Relaxed structures from a DFT study of a free-standing 0.6 nm diameter [100] nanowire of TaP (I41md); 6 atoms per repeat

They can include metastable forms, forms that only their symmetry keeps from distorting, and reference structures, such as a clean host or a free molecule. Many lattices were held, and may come from another functional.

A wire (3 P and 3 Ta atoms), relaxed in PBEsol:
6
Lattice="3.3248 0 0 0 14.8 0 0 -7.4 12.8172" pbc="T F F"
P 1.662 3.7 4.285
Ta 0 2.397 5.657
Ta 0 5.003 5.657
P 1.662 1.859 7.47
P 1.662 5.541 7.47
Ta 0 3.7 7.911

A wire (3 P and 3 Ta atoms), relaxed in r2SCAN:
6
Lattice="3.3248 0 0 0 14.8 0 0 -7.4 12.8172" pbc="T F F"
P 1.662 3.7 4.268
Ta 0 2.396 5.656
Ta 0 5.004 5.656
P 1.662 1.846 7.479
P 1.662 5.554 7.479
Ta 0 3.7 7.914
